Relaxed crystal structures

La6N5 (R-3m), relaxed in r2SCAN+rVV10:
{"group": "R-3m", "cell": {"a": 3.713, "c": 56.539}, "sites": [["La", "6c", 0, 0, 0.3599], ["La", "6c", 0, 0, 0.0798], ["La", "6c", 0, 0, 0.2005], ["N", "3a", 0, 0, 0], ["N", "6c", 0, 0, 0.2778], ["N", "6c", 0, 0, 0.445]]}

Y6P5 (C2/m), relaxed in r2SCAN+rVV10:
{"group": "C2/m", "cell": {"a": 6.894, "b": 11.925, "c": 6.897, "beta": 109.46}, "sites": [["Y", "4i", 0.2444, 0, 0.755], ["Y", "8j", 0.2455, 0.1701, 0.2475], ["P", "2a", 0, 0, 0], ["P", "4g", 0, 0.334, 0], ["P", "4h", 0, 0.1667, 0.5]]}

PrP2 (P21/c), relaxed in r2SCAN+rVV10:
{"group": "P2_1/c", "cell": {"a": 4.056, "b": 6.605, "c": 10.198, "beta": 105.35}, "sites": [["Pr", "4e", 0.0791, 0.1839, 0.3579], ["P", "4e", 0.3061, 0.6206, 0.4542], ["P", "4e", 0.4648, 0.1626, 0.6619]]}
